Relaxed structures from a DFT study of the reaction Ge2H6(g) → GeH3* + GeH3* (dissociative adsorption) at the two atoms of one dimer (bare Si and bare Si) on otherwise H-covered Si(001)-2×1, with one P atom in the nearest like top site that isn't bonded to the site

They can include metastable forms and reference structures, such as a clean host or a free molecule. Learned potentials proposed many of the starting structures, and made any amorphous part.

A slab (Ge2H51PSi111), relaxed in r2SCAN+rVV10 with the first 64 atoms held:
165
Lattice="15.3748 0 0 0 15.3748 0 0 0 27.5" pbc="T T F"
H 1.922 0.789 6
H 5.766 0.789 6
H 9.609 0.789 6
H 13.453 0.789 6
H 1.922 3.055 6
H 5.766 3.055 6
H 9.609 3.055 6
H 13.453 3.055 6
H 1.922 4.633 6
H 5.766 4.633 6
H 9.609 4.633 6
H 13.453 4.633 6
H 1.922 6.899 6
H 5.766 6.899 6
H 9.609 6.899 6
H 13.453 6.899 6
H 1.922 8.476 6
H 5.766 8.476 6
H 9.609 8.476 6
H 13.453 8.476 6
H 1.922 10.742 6
H 5.766 10.742 6
H 9.609 10.742 6
H 13.453 10.742 6
H 1.922 12.32 6
H 5.766 12.32 6
H 9.609 12.32 6
H 13.453 12.32 6
H 1.922 14.586 6
H 5.766 14.586 6
H 9.609 14.586 6
H 13.453 14.586 6
Si 1.922 1.922 6.968
Si 5.766 1.922 6.968
Si 9.609 1.922 6.968
Si 13.453 1.922 6.968
Si 1.922 5.766 6.968
Si 5.766 5.766 6.968
Si 9.609 5.766 6.968
Si 13.453 5.766 6.968
Si 1.922 9.609 6.968
Si 5.766 9.609 6.968
Si 9.609 9.609 6.968
Si 13.453 9.609 6.968
Si 1.922 13.453 6.968
Si 5.766 13.453 6.968
Si 9.609 13.453 6.968
Si 13.453 13.453 6.968
Si 0 1.922 8.327
Si 3.844 1.922 8.327
Si 7.687 1.922 8.327
Si 11.531 1.922 8.327
Si 0 5.766 8.327
Si 3.844 5.766 8.327
Si 7.687 5.766 8.327
Si 11.531 5.766 8.327
Si 0 9.609 8.327
Si 3.844 9.609 8.327
Si 7.687 9.609 8.327
Si 11.531 9.609 8.327
Si 0 13.453 8.327
Si 3.844 13.453 8.327
Si 7.687 13.453 8.327
Si 11.531 13.453 8.327
Si 3.883 0.003 9.691
Si 7.653 -0.001 9.683
Si 11.567 -0.001 9.681
Si 15.341 0.002 9.685
Si 3.872 3.844 9.681
Si 7.649 3.842 9.676
Si 11.575 3.841 9.67
Si 15.339 3.845 9.687
Si 3.882 7.685 9.692
Si 7.656 7.689 9.683
Si 11.571 7.69 9.68
Si 15.34 7.686 9.688
Si 3.875 11.53 9.688
Si 7.65 11.532 9.684
Si 11.557 11.531 9.687
Si 15.334 11.53 9.687
Si 9.617 3.831 10.919
Si 9.613 7.702 10.945
Si 9.609 15.36 10.947
Si 1.923 0.005 10.958
Si 1.921 3.846 10.96
Si 1.923 7.688 10.962
Si 1.918 11.531 10.959
Si 9.599 11.531 10.963
Si 5.777 0.008 11.142
Si 13.451 0.006 11.128
Si 5.76 3.843 11.118
Si 13.449 3.85 11.13
Si 5.778 7.681 11.139
Si 13.451 7.683 11.135
Si 5.766 11.529 11.134
Si 13.443 11.525 11.133
Si 9.62 1.917 12.235
Si 9.662 5.757 12.211
Si 1.924 1.925 12.278
Si 1.921 5.767 12.28
Si 1.916 9.611 12.279
Si 9.634 9.609 12.284
Si 1.917 13.456 12.271
Si 9.609 13.453 12.278
Si 5.781 1.945 12.545
Si 13.444 1.933 12.53
Si 5.78 5.749 12.54
Si 13.422 5.76 12.545
Si 5.766 9.602 12.542
Si 13.424 9.602 12.538
Si 5.769 13.453 12.536
Si 13.445 13.457 12.522
Si 7.848 2.004 13.749
Si 7.868 5.647 13.701
Si 0.105 1.927 13.768
Si 3.738 1.929 13.774
Si 11.398 1.931 13.756
Si 0.095 5.764 13.764
Si 3.737 5.763 13.778
Si 11.382 5.84 13.791
Si 11.406 9.528 13.809
Si 0.09 9.61 13.76
Si 3.728 9.615 13.782
Si 7.803 9.607 13.784
Si 0.101 13.459 13.761
Si 3.73 13.459 13.765
Si 7.801 13.473 13.778
Si 11.421 13.451 13.77
Si 8.716 7.619 14.702
Si 10.691 3.869 14.912
Si 0.714 0.003 14.984
Si 3.123 0.004 14.987
Si 10.811 0.008 14.981
Si 8.404 0.051 14.983
Si 0.71 3.849 14.991
Si 3.118 3.845 14.997
P 8.344 3.849 15.048
Si 0.689 7.688 14.982
Si 3.094 7.687 14.981
Si 0.695 11.533 14.978
Si 3.1 11.544 14.985
Si 8.445 11.54 14.993
Si 10.852 11.507 14.974
Si 11.017 7.675 15.27
H 11.124 3.843 16.341
H 5.94 6.254 16.29
H 0.181 0 16.379
H 11.349 0.022 16.374
H 7.866 0.053 16.376
H 0.175 3.847 16.385
H 3.654 3.848 16.392
H 8.07 7.532 16.362
H 0.17 7.688 16.381
H 3.6 7.682 16.388
H 0.166 11.536 16.374
H 7.915 11.536 16.39
H 11.361 11.534 16.378
H 3.611 11.567 16.388
H 3.656 15.372 16.382
H 5.558 9.987 16.489
Ge 6.771 7.125 17.22
Ge 5.837 9.26 17.794
H 7.383 6.303 18.347
H 4.553 9.065 18.585
H 6.862 10.021 18.621

A slab (Ge2H51PSi111), relaxed in r2SCAN+rVV10 with the first 64 atoms held:
165
Lattice="15.3748 0 0 0 15.3748 0 0 0 27.5" pbc="T T F"
H 1.922 0.789 6
H 5.766 0.789 6
H 9.609 0.789 6
H 13.453 0.789 6
H 1.922 3.055 6
H 5.766 3.055 6
H 9.609 3.055 6
H 13.453 3.055 6
H 1.922 4.633 6
H 5.766 4.633 6
H 9.609 4.633 6
H 13.453 4.633 6
H 1.922 6.899 6
H 5.766 6.899 6
H 9.609 6.899 6
H 13.453 6.899 6
H 1.922 8.476 6
H 5.766 8.476 6
H 9.609 8.476 6
H 13.453 8.476 6
H 1.922 10.742 6
H 5.766 10.742 6
H 9.609 10.742 6
H 13.453 10.742 6
H 1.922 12.32 6
H 5.766 12.32 6
H 9.609 12.32 6
H 13.453 12.32 6
H 1.922 14.586 6
H 5.766 14.586 6
H 9.609 14.586 6
H 13.453 14.586 6
Si 1.922 1.922 6.968
Si 5.766 1.922 6.968
Si 9.609 1.922 6.968
Si 13.453 1.922 6.968
Si 1.922 5.766 6.968
Si 5.766 5.766 6.968
Si 9.609 5.766 6.968
Si 13.453 5.766 6.968
Si 1.922 9.609 6.968
Si 5.766 9.609 6.968
Si 9.609 9.609 6.968
Si 13.453 9.609 6.968
Si 1.922 13.453 6.968
Si 5.766 13.453 6.968
Si 9.609 13.453 6.968
Si 13.453 13.453 6.968
Si 0 1.922 8.327
Si 3.844 1.922 8.327
Si 7.687 1.922 8.327
Si 11.531 1.922 8.327
Si 0 5.766 8.327
Si 3.844 5.766 8.327
Si 7.687 5.766 8.327
Si 11.531 5.766 8.327
Si 0 9.609 8.327
Si 3.844 9.609 8.327
Si 7.687 9.609 8.327
Si 11.531 9.609 8.327
Si 0 13.453 8.327
Si 3.844 13.453 8.327
Si 7.687 13.453 8.327
Si 11.531 13.453 8.327
Si 3.88 0.003 9.689
Si 7.65 -0.001 9.682
Si 15.339 0.001 9.689
Si 3.878 3.845 9.684
Si 7.65 3.843 9.679
Si 11.573 3.842 9.672
Si 15.346 3.844 9.685
Si 3.883 7.684 9.691
Si 7.647 7.688 9.683
Si 11.56 7.689 9.682
Si 15.342 7.686 9.687
Si 3.882 11.529 9.688
Si 7.651 11.532 9.684
Si 11.562 11.532 9.683
Si 15.343 11.531 9.685
Si 11.565 15.373 9.682
Si 9.618 3.836 10.927
Si 9.602 7.696 10.95
Si 9.607 15.358 10.946
Si 1.922 0.002 10.96
Si 1.924 3.845 10.961
Si 1.924 7.686 10.96
Si 1.923 11.53 10.959
Si 9.607 11.538 10.955
Si 5.772 0.01 11.138
Si 13.447 0.003 11.134
Si 13.453 3.842 11.122
Si 5.764 3.854 11.127
Si 5.771 7.679 11.145
Si 13.446 7.683 11.125
Si 5.77 11.523 11.138
Si 13.451 11.535 11.125
Si 9.609 1.914 12.231
Si 9.579 5.757 12.234
Si 1.922 1.924 12.278
Si 1.925 5.766 12.28
Si 1.923 9.608 12.276
Si 9.562 9.614 12.268
Si 1.92 13.453 12.275
Si 9.6 13.452 12.279
Si 5.776 1.946 12.538
Si 13.441 1.932 12.536
Si 13.448 5.759 12.528
Si 5.784 9.599 12.548
Si 13.455 9.607 12.521
Si 5.765 13.455 12.528
Si 13.445 13.453 12.536
Si 5.795 5.754 12.558
Si 7.836 2.008 13.744
Si 11.388 5.736 13.737
Si 11.409 9.647 13.735
Si 0.105 1.924 13.77
Si 3.737 1.928 13.774
Si 11.387 1.921 13.753
Si 0.105 5.764 13.771
Si 3.741 5.765 13.775
Si 7.851 5.765 13.79
Si 7.803 9.513 13.815
Si 0.107 9.61 13.769
Si 3.738 9.606 13.768
Si 0.106 13.454 13.768
Si 3.733 13.453 13.767
Si 7.788 13.466 13.776
Si 11.41 13.455 13.777
Si 10.512 7.693 14.68
Si 10.624 3.834 14.919
Si 0.717 0.001 14.987
Si 3.127 0.002 14.987
Si 10.791 0.007 14.986
Si 8.384 0.051 14.976
Si 0.714 3.843 14.991
Si 3.122 3.847 14.996
P 8.299 3.856 15.041
Si 0.715 7.688 14.987
Si 3.125 7.687 14.992
Si 0.718 11.533 14.987
Si 3.127 11.529 14.986
Si 8.365 11.505 14.98
Si 10.773 11.534 14.989
Si 8.223 7.635 15.257
H 11.418 7.89 16.212
H 11.105 3.837 16.334
H 0.183 0.001 16.382
H 3.657 -0.001 16.382
H 11.333 0.026 16.378
H 7.85 0.054 16.371
H 0.171 3.844 16.383
H 3.651 3.844 16.392
H 0.173 7.69 16.381
H 3.65 7.69 16.39
H 0.181 11.53 16.381
H 3.657 11.533 16.382
H 7.862 11.529 16.387
H 11.329 11.499 16.376
H 12.887 6.073 16.983
Ge 11.871 7.073 17.519
H 9.173 5.244 17.636
H 12.581 8.177 18.298
Ge 9.909 6.177 18.578
H 9.04 7.34 19.02
H 10.43 5.421 19.798

A slab (Ge2H51PSi111), relaxed in r2SCAN+rVV10 with the first 64 atoms held:
165
Lattice="15.3748 0 0 0 15.3748 0 0 0 27.5" pbc="T T F"
H 1.922 0.789 6
H 5.766 0.789 6
H 9.609 0.789 6
H 13.453 0.789 6
H 1.922 3.055 6
H 5.766 3.055 6
H 9.609 3.055 6
H 13.453 3.055 6
H 1.922 4.633 6
H 5.766 4.633 6
H 9.609 4.633 6
H 13.453 4.633 6
H 1.922 6.899 6
H 5.766 6.899 6
H 9.609 6.899 6
H 13.453 6.899 6
H 1.922 8.476 6
H 5.766 8.476 6
H 9.609 8.476 6
H 13.453 8.476 6
H 1.922 10.742 6
H 5.766 10.742 6
H 9.609 10.742 6
H 13.453 10.742 6
H 1.922 12.32 6
H 5.766 12.32 6
H 9.609 12.32 6
H 13.453 12.32 6
H 1.922 14.586 6
H 5.766 14.586 6
H 9.609 14.586 6
H 13.453 14.586 6
Si 1.922 1.922 6.968
Si 5.766 1.922 6.968
Si 9.609 1.922 6.968
Si 13.453 1.922 6.968
Si 1.922 5.766 6.968
Si 5.766 5.766 6.968
Si 9.609 5.766 6.968
Si 13.453 5.766 6.968
Si 1.922 9.609 6.968
Si 5.766 9.609 6.968
Si 9.609 9.609 6.968
Si 13.453 9.609 6.968
Si 1.922 13.453 6.968
Si 5.766 13.453 6.968
Si 9.609 13.453 6.968
Si 13.453 13.453 6.968
Si 0 1.922 8.327
Si 3.844 1.922 8.327
Si 7.687 1.922 8.327
Si 11.531 1.922 8.327
Si 0 5.766 8.327
Si 3.844 5.766 8.327
Si 7.687 5.766 8.327
Si 11.531 5.766 8.327
Si 0 9.609 8.327
Si 3.844 9.609 8.327
Si 7.687 9.609 8.327
Si 11.531 9.609 8.327
Si 0 13.453 8.327
Si 3.844 13.453 8.327
Si 7.687 13.453 8.327
Si 11.531 13.453 8.327
Si 3.882 0.003 9.691
Si 7.653 -0.001 9.682
Si 15.342 0.001 9.686
Si 3.87 3.844 9.681
Si 7.65 3.842 9.676
Si 11.575 3.842 9.673
Si 15.338 3.846 9.689
Si 3.88 7.684 9.69
Si 7.658 7.688 9.682
Si 11.573 7.69 9.681
Si 15.338 7.686 9.689
Si 3.873 11.531 9.685
Si 7.652 11.532 9.683
Si 11.561 11.532 9.687
Si 15.333 11.529 9.689
Si 11.568 15.373 9.682
Si 9.615 3.835 10.923
Si 9.615 7.702 10.944
Si 9.609 15.359 10.945
Si 1.923 0.002 10.961
Si 1.92 3.846 10.961
Si 1.922 7.686 10.961
Si 1.917 11.531 10.958
Si 9.603 11.536 10.958
Si 5.776 0.009 11.14
Si 13.452 0.003 11.131
Si 5.759 3.843 11.116
Si 13.447 3.853 11.134
Si 5.777 7.678 11.133
Si 13.451 7.684 11.141
Si 5.765 11.534 11.126
Si 13.443 11.522 11.139
Si 9.619 1.916 12.232
Si 9.66 5.762 12.218
Si 1.923 1.924 12.278
Si 1.921 5.766 12.281
Si 1.915 9.609 12.276
Si 9.641 9.613 12.275
Si 1.92 13.453 12.275
Si 9.609 13.453 12.278
Si 5.779 1.945 12.543
Si 13.446 1.931 12.53
Si 5.776 5.747 12.536
Si 5.761 9.604 12.524
Si 5.769 13.454 12.533
Si 13.447 13.454 12.53
Si 13.421 5.764 12.555
Si 13.423 9.6 12.551
Si 7.845 2.001 13.745
Si 7.86 5.654 13.702
Si 7.799 9.621 13.749
Si 0.107 1.925 13.771
Si 3.738 1.927 13.774
Si 11.398 1.926 13.751
Si 0.099 5.766 13.769
Si 3.739 5.764 13.779
Si 11.376 5.848 13.802
Si 11.398 9.525 13.82
Si 0.097 9.608 13.766
Si 3.731 9.611 13.768
Si 11.419 13.448 13.774
Si 0.106 13.453 13.768
Si 3.734 13.454 13.767
Si 7.798 13.472 13.776
Si 8.679 7.642 14.7
Si 10.693 3.865 14.905
Si 0.717 0.001 14.986
Si 3.126 0.001 14.988
Si 10.809 0.007 14.981
Si 8.402 0.05 14.982
Si 0.712 3.848 14.992
Si 3.121 3.845 14.997
P 8.346 3.847 15.04
Si 0.708 7.689 14.987
Si 3.115 7.691 14.985
Si 0.713 11.529 14.986
Si 3.122 11.533 14.987
Si 8.429 11.535 14.991
Si 10.837 11.506 14.98
Si 10.976 7.677 15.284
H 11.126 3.824 16.334
H 5.936 6.189 16.327
H 7.873 7.737 16.279
H 0.186 0.001 16.382
H 3.66 -0.001 16.383
H 11.346 0.027 16.375
H 7.862 0.053 16.374
H 0.178 3.844 16.387
H 3.66 3.847 16.391
H 0.185 7.689 16.385
H 3.638 7.701 16.386
H 0.183 11.532 16.382
H 3.659 11.53 16.381
H 7.878 11.51 16.379
H 11.346 11.535 16.384
Ge 6.922 6.876 17.26
H 9.718 5.358 17.76
H 6.238 8.01 18.02
Ge 8.416 5.484 18.527
H 7.757 4.132 18.734
H 8.654 6.173 19.864

A slab (Ge2H51PSi111), relaxed in r2SCAN+rVV10 with the first 64 atoms held:
165
Lattice="15.3748 0 0 0 15.3748 0 0 0 27.5" pbc="T T F"
H 1.922 0.789 6
H 5.766 0.789 6
H 9.609 0.789 6
H 13.453 0.789 6
H 1.922 3.055 6
H 5.766 3.055 6
H 9.609 3.055 6
H 13.453 3.055 6
H 1.922 4.633 6
H 5.766 4.633 6
H 9.609 4.633 6
H 13.453 4.633 6
H 1.922 6.899 6
H 5.766 6.899 6
H 9.609 6.899 6
H 13.453 6.899 6
H 1.922 8.476 6
H 5.766 8.476 6
H 9.609 8.476 6
H 13.453 8.476 6
H 1.922 10.742 6
H 5.766 10.742 6
H 9.609 10.742 6
H 13.453 10.742 6
H 1.922 12.32 6
H 5.766 12.32 6
H 9.609 12.32 6
H 13.453 12.32 6
H 1.922 14.586 6
H 5.766 14.586 6
H 9.609 14.586 6
H 13.453 14.586 6
Si 1.922 1.922 6.968
Si 5.766 1.922 6.968
Si 9.609 1.922 6.968
Si 13.453 1.922 6.968
Si 1.922 5.766 6.968
Si 5.766 5.766 6.968
Si 9.609 5.766 6.968
Si 13.453 5.766 6.968
Si 1.922 9.609 6.968
Si 5.766 9.609 6.968
Si 9.609 9.609 6.968
Si 13.453 9.609 6.968
Si 1.922 13.453 6.968
Si 5.766 13.453 6.968
Si 9.609 13.453 6.968
Si 13.453 13.453 6.968
Si 0 1.922 8.327
Si 3.844 1.922 8.327
Si 7.687 1.922 8.327
Si 11.531 1.922 8.327
Si 0 5.766 8.327
Si 3.844 5.766 8.327
Si 7.687 5.766 8.327
Si 11.531 5.766 8.327
Si 0 9.609 8.327
Si 3.844 9.609 8.327
Si 7.687 9.609 8.327
Si 11.531 9.609 8.327
Si 0 13.453 8.327
Si 3.844 13.453 8.327
Si 7.687 13.453 8.327
Si 11.531 13.453 8.327
Si 3.881 0.003 9.69
Si 7.651 -0.001 9.682
Si 15.341 0.002 9.688
Si 3.872 3.843 9.68
Si 7.652 3.843 9.678
Si 11.574 3.843 9.674
Si 15.344 3.844 9.685
Si 3.881 7.684 9.69
Si 7.651 7.688 9.681
Si 11.568 7.689 9.681
Si 15.341 7.686 9.688
Si 3.875 11.531 9.686
Si 7.652 11.532 9.684
Si 11.56 11.531 9.687
Si 15.339 11.531 9.685
Si 11.567 15.373 9.682
Si 9.618 3.84 10.931
Si 9.609 7.701 10.944
Si 9.608 15.361 10.946
Si 1.923 0.002 10.961
Si 1.922 3.844 10.961
Si 1.923 7.686 10.962
Si 1.919 11.531 10.959
Si 9.603 11.533 10.962
Si 5.774 0.009 11.139
Si 13.449 0.004 11.134
Si 5.76 3.843 11.117
Si 13.453 3.844 11.125
Si 5.773 7.679 11.138
Si 13.45 7.683 11.133
Si 5.765 11.531 11.128
Si 13.449 11.531 11.13
Si 9.614 1.917 12.236
Si 9.621 5.766 12.227
Si 1.923 1.923 12.278
Si 1.925 5.764 12.28
Si 1.918 9.609 12.276
Si 9.599 9.61 12.275
Si 1.92 13.453 12.275
Si 9.604 13.454 12.279
Si 5.776 1.944 12.541
Si 13.443 1.932 12.537
Si 5.777 5.744 12.539
Si 13.444 5.756 12.536
Si 5.765 9.607 12.53
Si 13.447 9.607 12.532
Si 5.765 13.455 12.531
Si 13.448 13.454 12.533
Si 7.839 2.005 13.747
Si 7.847 5.682 13.731
Si 0.107 1.924 13.772
Si 3.737 1.927 13.775
Si 11.392 1.925 13.759
Si 0.107 5.763 13.772
Si 3.74 5.761 13.777
Si 11.392 5.765 13.756
Si 0.105 9.608 13.772
Si 3.732 9.61 13.768
Si 7.792 9.587 13.775
Si 11.409 9.607 13.764
Si 0.107 13.453 13.77
Si 3.732 13.454 13.768
Si 7.793 13.473 13.775
Si 11.415 13.456 13.775
Si 10.653 3.845 14.926
Si 0.717 0.001 14.988
Si 3.127 0.001 14.988
Si 10.799 0.007 14.987
Si 8.392 0.052 14.982
Si 0.715 3.844 14.994
Si 3.123 3.844 14.999
P 8.314 3.849 15.05
Si 8.39 7.628 14.978
Si 0.72 7.686 14.987
Si 3.126 7.687 14.986
Si 10.798 7.684 14.986
Si 0.716 11.531 14.99
Si 3.125 11.531 14.988
Si 8.397 11.53 14.991
Si 10.806 11.529 14.989
H 11.107 3.84 16.347
H 0.184 0 16.383
H 11.339 0.023 16.379
H 7.854 0.053 16.375
H 0.175 3.844 16.386
H 3.658 3.843 16.393
H 0.202 7.683 16.386
H 3.645 7.695 16.385
H 0.181 11.531 16.384
H 3.661 11.531 16.382
H 7.867 11.536 16.387
H 11.343 11.526 16.383
H 3.66 15.373 16.383
H 6.068 7.076 17.155
Ge 7.523 7.538 17.189
Ge 11.665 7.722 17.195
H 13.145 8.097 17.165
H 11.521 6.362 17.872
H 7.583 8.909 17.857
H 8.325 6.551 18.033
H 10.924 8.76 18.035

A slab (Ge2H51PSi111), relaxed in r2SCAN+rVV10 with the first 64 atoms held:
165
Lattice="15.3748 0 0 0 15.3748 0 0 0 27.5" pbc="T T F"
H 1.922 0.789 6
H 5.766 0.789 6
H 9.609 0.789 6
H 13.453 0.789 6
H 1.922 3.055 6
H 5.766 3.055 6
H 9.609 3.055 6
H 13.453 3.055 6
H 1.922 4.633 6
H 5.766 4.633 6
H 9.609 4.633 6
H 13.453 4.633 6
H 1.922 6.899 6
H 5.766 6.899 6
H 9.609 6.899 6
H 13.453 6.899 6
H 1.922 8.476 6
H 5.766 8.476 6
H 9.609 8.476 6
H 13.453 8.476 6
H 1.922 10.742 6
H 5.766 10.742 6
H 9.609 10.742 6
H 13.453 10.742 6
H 1.922 12.32 6
H 5.766 12.32 6
H 9.609 12.32 6
H 13.453 12.32 6
H 1.922 14.586 6
H 5.766 14.586 6
H 9.609 14.586 6
H 13.453 14.586 6
Si 1.922 1.922 6.968
Si 5.766 1.922 6.968
Si 9.609 1.922 6.968
Si 13.453 1.922 6.968
Si 1.922 5.766 6.968
Si 5.766 5.766 6.968
Si 9.609 5.766 6.968
Si 13.453 5.766 6.968
Si 1.922 9.609 6.968
Si 5.766 9.609 6.968
Si 9.609 9.609 6.968
Si 13.453 9.609 6.968
Si 1.922 13.453 6.968
Si 5.766 13.453 6.968
Si 9.609 13.453 6.968
Si 13.453 13.453 6.968
Si 0 1.922 8.327
Si 3.844 1.922 8.327
Si 7.687 1.922 8.327
Si 11.531 1.922 8.327
Si 0 5.766 8.327
Si 3.844 5.766 8.327
Si 7.687 5.766 8.327
Si 11.531 5.766 8.327
Si 0 9.609 8.327
Si 3.844 9.609 8.327
Si 7.687 9.609 8.327
Si 11.531 9.609 8.327
Si 0 13.453 8.327
Si 3.844 13.453 8.327
Si 7.687 13.453 8.327
Si 11.531 13.453 8.327
Si 3.883 0.003 9.691
Si 7.653 -0.001 9.683
Si 11.567 -0.001 9.681
Si 15.341 0.002 9.685
Si 3.872 3.844 9.681
Si 7.649 3.842 9.676
Si 11.575 3.841 9.67
Si 15.339 3.845 9.687
Si 3.882 7.685 9.692
Si 7.656 7.689 9.683
Si 11.571 7.69 9.68
Si 15.34 7.686 9.688
Si 3.875 11.53 9.688
Si 7.65 11.532 9.684
Si 11.557 11.531 9.687
Si 15.334 11.53 9.687
Si 9.617 3.831 10.919
Si 9.614 7.702 10.945
Si 9.609 15.36 10.947
Si 1.923 0.004 10.958
Si 1.921 3.846 10.96
Si 1.923 7.688 10.962
Si 1.918 11.531 10.959
Si 9.599 11.531 10.963
Si 5.777 0.008 11.142
Si 13.45 0.006 11.128
Si 5.76 3.843 11.118
Si 13.449 3.85 11.13
Si 5.778 7.681 11.139
Si 13.451 7.683 11.135
Si 5.766 11.529 11.133
Si 13.443 11.525 11.133
Si 9.62 1.917 12.235
Si 9.662 5.757 12.211
Si 1.924 1.925 12.278
Si 1.921 5.767 12.28
Si 1.916 9.611 12.28
Si 9.634 9.609 12.284
Si 1.917 13.456 12.271
Si 9.609 13.453 12.278
Si 5.781 1.945 12.545
Si 13.444 1.933 12.53
Si 5.78 5.748 12.54
Si 13.422 5.76 12.545
Si 5.766 9.602 12.542
Si 13.424 9.602 12.539
Si 5.769 13.453 12.536
Si 13.445 13.457 12.523
Si 7.848 2.004 13.749
Si 7.868 5.647 13.701
Si 0.105 1.927 13.768
Si 3.738 1.929 13.774
Si 11.398 1.931 13.756
Si 0.095 5.764 13.764
Si 3.737 5.763 13.778
Si 11.382 5.84 13.791
Si 11.406 9.527 13.809
Si 0.09 9.61 13.76
Si 3.728 9.615 13.782
Si 7.803 9.607 13.783
Si 0.101 13.459 13.761
Si 3.73 13.459 13.765
Si 7.8 13.473 13.778
Si 11.421 13.451 13.77
Si 8.715 7.619 14.702
Si 10.691 3.869 14.912
Si 0.714 0.003 14.984
Si 3.123 0.004 14.987
Si 10.811 0.008 14.981
Si 8.404 0.051 14.983
Si 0.71 3.848 14.991
Si 3.118 3.845 14.997
P 8.344 3.849 15.048
Si 0.689 7.688 14.982
Si 3.094 7.687 14.981
Si 0.696 11.533 14.978
Si 3.101 11.544 14.985
Si 8.445 11.54 14.994
Si 10.851 11.507 14.974
Si 11.016 7.674 15.27
H 11.125 3.843 16.341
H 5.938 6.254 16.283
H 0.181 0 16.379
H 11.349 0.022 16.374
H 7.866 0.053 16.376
H 0.175 3.846 16.385
H 3.654 3.848 16.392
H 8.068 7.534 16.36
H 0.17 7.688 16.381
H 3.6 7.682 16.389
H 0.167 11.536 16.375
H 7.913 11.535 16.39
H 11.361 11.534 16.379
H 3.611 11.566 16.388
H 3.656 15.372 16.382
H 5.55 9.983 16.505
Ge 6.77 7.119 17.218
Ge 5.837 9.251 17.805
H 7.384 6.29 18.339
H 4.557 9.052 18.602
H 6.866 10.01 18.63

A slab (Ge2H51PSi111), relaxed in r2SCAN+rVV10 with the first 64 atoms held:
165
Lattice="15.3748 0 0 0 15.3748 0 0 0 27.5" pbc="T T F"
H 1.922 0.789 6
H 5.766 0.789 6
H 9.609 0.789 6
H 13.453 0.789 6
H 1.922 3.055 6
H 5.766 3.055 6
H 9.609 3.055 6
H 13.453 3.055 6
H 1.922 4.633 6
H 5.766 4.633 6
H 9.609 4.633 6
H 13.453 4.633 6
H 1.922 6.899 6
H 5.766 6.899 6
H 9.609 6.899 6
H 13.453 6.899 6
H 1.922 8.476 6
H 5.766 8.476 6
H 9.609 8.476 6
H 13.453 8.476 6
H 1.922 10.742 6
H 5.766 10.742 6
H 9.609 10.742 6
H 13.453 10.742 6
H 1.922 12.32 6
H 5.766 12.32 6
H 9.609 12.32 6
H 13.453 12.32 6
H 1.922 14.586 6
H 5.766 14.586 6
H 9.609 14.586 6
H 13.453 14.586 6
Si 1.922 1.922 6.968
Si 5.766 1.922 6.968
Si 9.609 1.922 6.968
Si 13.453 1.922 6.968
Si 1.922 5.766 6.968
Si 5.766 5.766 6.968
Si 9.609 5.766 6.968
Si 13.453 5.766 6.968
Si 1.922 9.609 6.968
Si 5.766 9.609 6.968
Si 9.609 9.609 6.968
Si 13.453 9.609 6.968
Si 1.922 13.453 6.968
Si 5.766 13.453 6.968
Si 9.609 13.453 6.968
Si 13.453 13.453 6.968
Si 0 1.922 8.327
Si 3.844 1.922 8.327
Si 7.687 1.922 8.327
Si 11.531 1.922 8.327
Si 0 5.766 8.327
Si 3.844 5.766 8.327
Si 7.687 5.766 8.327
Si 11.531 5.766 8.327
Si 0 9.609 8.327
Si 3.844 9.609 8.327
Si 7.687 9.609 8.327
Si 11.531 9.609 8.327
Si 0 13.453 8.327
Si 3.844 13.453 8.327
Si 7.687 13.453 8.327
Si 11.531 13.453 8.327
Si 3.88 0.003 9.689
Si 7.65 -0.001 9.682
Si 15.339 0.001 9.689
Si 3.878 3.845 9.684
Si 7.65 3.843 9.679
Si 11.573 3.842 9.672
Si 15.346 3.844 9.685
Si 3.883 7.684 9.691
Si 7.647 7.688 9.683
Si 11.56 7.689 9.682
Si 15.342 7.686 9.687
Si 3.882 11.529 9.688
Si 7.651 11.532 9.684
Si 11.562 11.533 9.683
Si 15.343 11.531 9.685
Si 11.565 15.373 9.682
Si 9.618 3.836 10.927
Si 9.602 7.696 10.949
Si 9.607 15.358 10.946
Si 1.922 0.002 10.96
Si 1.924 3.845 10.961
Si 1.924 7.686 10.96
Si 1.923 11.53 10.959
Si 9.607 11.538 10.955
Si 5.772 0.01 11.138
Si 13.447 0.003 11.134
Si 13.453 3.842 11.122
Si 5.764 3.854 11.128
Si 5.771 7.679 11.145
Si 13.446 7.683 11.125
Si 5.77 11.523 11.138
Si 13.451 11.535 11.125
Si 9.609 1.914 12.232
Si 9.579 5.757 12.234
Si 1.922 1.924 12.278
Si 1.925 5.766 12.28
Si 1.923 9.608 12.276
Si 9.562 9.615 12.268
Si 1.92 13.453 12.275
Si 9.6 13.452 12.28
Si 5.776 1.946 12.538
Si 13.441 1.932 12.536
Si 13.448 5.759 12.528
Si 5.784 9.599 12.548
Si 13.455 9.607 12.521
Si 5.765 13.455 12.528
Si 13.445 13.453 12.536
Si 5.795 5.754 12.558
Si 7.836 2.008 13.744
Si 11.388 5.736 13.737
Si 11.409 9.647 13.735
Si 0.105 1.924 13.77
Si 3.737 1.928 13.774
Si 11.387 1.921 13.754
Si 0.105 5.764 13.771
Si 3.741 5.765 13.775
Si 7.851 5.765 13.789
Si 7.803 9.513 13.815
Si 0.107 9.61 13.769
Si 3.738 9.606 13.768
Si 0.106 13.454 13.768
Si 3.733 13.453 13.767
Si 7.788 13.466 13.776
Si 11.41 13.455 13.777
Si 10.512 7.693 14.679
Si 10.624 3.834 14.919
Si 0.717 0.001 14.987
Si 3.127 0.002 14.987
Si 10.791 0.007 14.986
Si 8.384 0.051 14.976
Si 0.714 3.844 14.991
Si 3.122 3.847 14.996
P 8.298 3.856 15.042
Si 0.715 7.688 14.987
Si 3.125 7.687 14.992
Si 0.718 11.533 14.987
Si 3.127 11.529 14.986
Si 8.365 11.505 14.98
Si 10.773 11.534 14.989
Si 8.223 7.635 15.256
H 11.42 7.891 16.209
H 11.105 3.838 16.334
H 0.183 0.001 16.382
H 3.657 -0.001 16.382
H 11.333 0.026 16.378
H 7.85 0.054 16.371
H 0.171 3.845 16.383
H 3.651 3.844 16.392
H 0.172 7.69 16.381
H 3.649 7.69 16.39
H 0.181 11.53 16.381
H 3.657 11.533 16.382
H 7.862 11.529 16.387
H 11.329 11.499 16.376
H 12.888 6.079 16.994
Ge 11.869 7.08 17.521
H 9.176 5.245 17.644
H 12.577 8.189 18.297
Ge 9.906 6.189 18.58
H 9.031 7.354 19.007
H 10.424 5.446 19.809
